Relaxed point defects in AlSbMgTe (Pmn21)

Each is one defect in a periodic cell, named by the atoms that it adds and removes. Nearby atoms may have rearranged, and its site needn't be the most stable one. Unless it was free, the lattice is the bulk crystal's, which may come from another functional.

Zn in place of one Al atom (Al11Mg12Sb12Te12Zn, charge +1), loosely relaxed in r2SCAN+rVV10:
48
Lattice="0 8.9397 -6.3349 0 8.9397 6.3349 13.2279 0 0" pbc="T T T"
Sb 6.613 9.999 -4.885
Sb 2.357 9.978 -4.733
Sb 10.87 9.982 -4.731
Al 6.614 7.896 -3.268
Mg 6.614 12.178 -3.164
Al 2.311 7.912 -3.119
Al 10.915 7.914 -3.121
Mg 2.201 12.174 -3.054
Mg 11.03 12.177 -3.052
Sb 13.227 8.001 -1.781
Sb 4.502 7.805 -1.664
Sb 8.724 7.808 -1.663
Te 4.381 3.285 -1.431
Te 8.85 3.286 -1.43
Te 4.45 12.245 -1.442
Te 8.779 12.247 -1.443
Te 0.003 12.472 -1.37
Al 4.499 9.935 -0.109
Al 8.731 9.938 -0.109
Al 0.001 10.078 -0.105
Al 4.422 0.997 -0.047
Al 8.806 0.998 -0.046
Mg 8.779 5.652 0.049
Mg 4.371 14.602 0.049
Mg 8.856 14.602 0.048
Mg 4.448 5.65 0.05
Mg 0.001 14.94 0.137
Mg 0 6.279 0.323
Zn 0 0.969 0.673
Sb 2.269 10.017 1.302
Sb 10.96 10.022 1.303
Sb 6.615 10.03 1.496
Te 6.614 14.558 1.691
Te 2.228 5.616 1.753
Te 6.614 5.637 1.765
Te 10.998 5.618 1.752
Te 2.178 14.566 1.808
Te 11.048 14.567 1.806
Al 2.325 8.001 3.004
Al 10.903 8.003 3.003
Al 6.615 7.939 3.133
Mg 2.249 12.063 3.144
Mg 10.982 12.066 3.145
Mg 6.615 12.215 3.221
Sb -0.001 8.212 4.41
Sb 4.405 7.857 4.64
Sb 8.824 7.858 4.641
Te 0.001 11.143 4.639

Zn in place of one Al atom (Al11Mg12Sb12Te12Zn, charge +3), relaxed in r2SCAN+rVV10:
48
Lattice="0 8.9397 -6.3349 0 8.9397 6.3349 13.2279 0 0" pbc="T T T"
Sb 6.213 10.016 -4.833
Sb 2.144 10.083 -4.639
Sb 12.343 9.721 -4.181
Al 6.549 7.875 -3.289
Al 11.009 7.517 -3.16
Mg 6.636 12.245 -3.167
Al 2.411 7.9 -3.12
Mg 11.307 12.266 -3.072
Mg 2.231 12.436 -3.066
Sb 8.793 7.97 -1.837
Sb 0.054 8.208 -1.787
Sb 4.521 7.86 -1.582
Te 8.93 12.206 -1.603
Te 4.327 3.292 -1.488
Te 4.467 12.265 -1.448
Te 8.751 3.302 -1.341
Te 13.152 3.269 -1.344
Te 0.133 12.419 -1.265
Zn 0.4 0.873 -0.42
Al 8.041 0.988 -0.387
Al 4.142 0.975 -0.244
Mg 13.068 5.706 -0.063
Al 8.829 10.004 -0.104
Mg 4.406 5.622 0.038
Mg 8.735 5.795 -0.002
Al 4.445 10.007 -0.024
Mg 8.785 14.523 -0.005
Mg 4.372 14.615 0.034
Al 0.034 10.151 0.09
Mg 0 14.774 0.171
Sb 6.664 10.045 1.449
Sb 10.985 9.991 1.43
Te 2.093 5.689 1.538
Sb 2.256 10.066 1.494
Te 6.587 5.67 1.721
Te 10.949 5.651 1.687
Te 10.986 14.322 1.743
Te 6.596 14.552 1.688
Te 2.212 14.645 1.795
Al 2.17 7.904 3.004
Al 6.578 7.958 3.096
Al 11.011 7.955 3.095
Mg 2.083 12.242 3.209
Mg 6.575 12.208 3.18
Mg 10.967 11.978 3.323
Sb 0.001 7.742 4.531
Sb 4.327 7.79 4.557
Sb 8.808 7.812 4.641

Zn in place of one Al atom (Al11Mg12Sb12Te12Zn, charge +2, atomic moments summing to 0.5 μB), relaxed in r2SCAN+rVV10:
48
Lattice="0 8.9397 -6.3349 0 8.9397 6.3349 13.2279 0 0" pbc="T T T"
Sb 6.46 10.007 -4.812
Sb 2.312 10.097 -4.784
Sb 11.951 9.724 -4.232
Al 10.795 7.585 -3.197
Al 6.534 7.869 -3.232
Al 2.355 7.969 -3.223
Mg 2.219 12.366 -3.156
Mg 6.623 12.237 -3.126
Mg 11.231 12.244 -3.052
Sb 13.209 8.247 -1.935
Sb 8.698 7.846 -1.677
Sb 4.43 7.876 -1.617
Te 4.391 3.308 -1.483
Te 8.892 12.193 -1.541
Te 4.425 12.266 -1.455
Te 8.814 3.273 -1.381
Te 13.181 3.27 -1.331
Te 0.129 12.418 -1.321
Al 8.26 0.948 -0.35
Zn 0.292 0.893 -0.163
Al 4.351 1.006 -0.171
Mg 13.085 5.768 -0.162
Al 8.817 9.967 -0.064
Mg 4.364 5.649 0.029
Al 4.421 10.003 -0.029
Al 0.031 10.126 0
Mg 8.793 14.533 -0.001
Mg 4.364 14.624 0.026
Mg 8.742 5.674 0.097
Mg 0.014 14.77 0.138
Sb 11.017 9.983 1.418
Sb 6.638 10.04 1.46
Sb 2.223 10.062 1.477
Te 2.063 5.726 1.561
Te 6.542 5.644 1.738
Te 11.015 5.631 1.682
Te 10.985 14.362 1.73
Te 6.597 14.57 1.688
Te 2.213 14.622 1.796
Al 2.176 7.937 3.056
Al 6.584 7.945 3.1
Al 11.076 7.935 3.08
Mg 2.11 12.214 3.242
Mg 6.602 12.218 3.177
Mg 11.046 12.012 3.28
Sb 0.012 7.841 4.597
Sb 4.37 7.831 4.584
Sb 8.85 7.777 4.587

Zn in place of one Al atom (Al23Mg24Sb24Te24Zn, charge -1), relaxed in r2SCAN+rVV10:
96
Lattice="0 8.9397 -12.6698 0 -8.9397 -12.6698 -13.2279 8.9397 0" pbc="T T T"
Sb -2.168 1.094 -23.893
Te -6.615 5.657 -23.601
Mg -2.213 3.241 -22.154
Al -11.014 8.001 -22.225
Mg -6.612 3.258 -22.14
Sb 0.001 -1.071 -20.715
Sb -8.819 7.863 -20.698
Te -8.818 3.3 -20.433
Te -4.414 3.299 -20.427
Te -0.002 3.299 -20.439
Mg 0 -3.24 -18.971
Al -4.412 0.995 -19.042
Al 0.001 0.995 -19.05
Mg -8.814 5.692 -18.965
Mg -4.415 5.688 -18.971
Al -8.816 9.938 -19.043
Sb -6.617 1.08 -17.539
Sb -2.204 1.077 -17.537
Sb -11.023 10.018 -17.537
Te -2.212 -3.287 -17.272
Te -2.214 5.648 -17.279
Te -11.017 5.653 -17.27
Te -6.611 5.655 -17.257
Al -6.625 -0.985 -15.863
Al -2.203 -0.995 -15.873
Al -11.026 7.946 -15.872
Al -2.171 7.939 -15.861
Al -6.603 7.955 -15.863
Mg -11.061 3.266 -15.779
Mg -6.621 3.259 -15.794
Mg -2.2 3.263 -15.802
Mg -11.026 12.203 -15.802
Sb -8.828 -1.057 -14.371
Sb -4.41 -1.072 -14.369
Sb -0.001 -1.066 -14.364
Sb -8.818 7.868 -14.37
Sb -4.399 7.882 -14.372
Te 0 -5.632 -14.102
Te -8.823 3.288 -14.1
Te -4.407 3.298 -14.096
Te -13.226 12.241 -14.09
Te -8.82 12.239 -14.097
Zn 0 -7.953 -12.715
Mg 0 -3.283 -12.669
Al -8.85 0.998 -12.671
Al -4.406 0.998 -12.703
Al 0 1.003 -12.711
Mg -0.001 5.724 -12.658
Al -8.821 9.938 -12.704
Al -4.376 9.937 -12.672
Mg -4.404 -3.263 -12.638
Mg -8.824 5.678 -12.638
Mg -4.397 5.702 -12.635
Mg -8.83 14.642 -12.635
Sb -11.058 1.094 -11.225
Sb -6.609 1.077 -11.21
Sb -2.201 1.085 -11.2
Sb -11.027 10.027 -11.202
Sb -6.617 10.017 -11.211
Te -2.197 -3.282 -10.933
Te -11.032 5.658 -10.932
Te -6.612 5.658 -10.932
Te -2.2 5.671 -10.922
Te -11.028 14.61 -10.924
Al -2.213 8.002 -9.554
Al -6.619 -0.983 -9.534
Al -2.205 -0.989 -9.541
Mg -11.017 3.24 -9.484
Mg -6.615 3.258 -9.47
Mg -2.205 3.278 -9.473
Al -11.022 7.952 -9.541
Al -6.611 7.958 -9.535
Mg -11.024 12.218 -9.473
Sb -4.411 -1.069 -8.037
Sb 0 -1.061 -8.036
Sb -8.817 7.871 -8.036
Sb -4.41 7.862 -8.031
Te -8.814 3.303 -7.759
Te -4.41 3.297 -7.762
Te -0.001 3.299 -7.764
Al -4.402 0.997 -6.368
Al 0.001 1.005 -6.36
Al -8.828 9.94 -6.368
Mg 0 -3.253 -6.303
Mg -8.814 5.689 -6.299
Mg -4.415 5.692 -6.297
Sb -6.612 1.081 -4.868
Sb -2.207 1.079 -4.861
Sb -11.02 10.019 -4.858
Te -11.016 5.648 -4.608
Te -6.615 5.655 -4.588
Al -11.058 7.939 -3.189
Mg -6.606 3.26 -3.125
Mg -2.167 3.266 -3.11
Sb -0.001 -1.044 -1.693
Te -4.405 3.287 -1.43
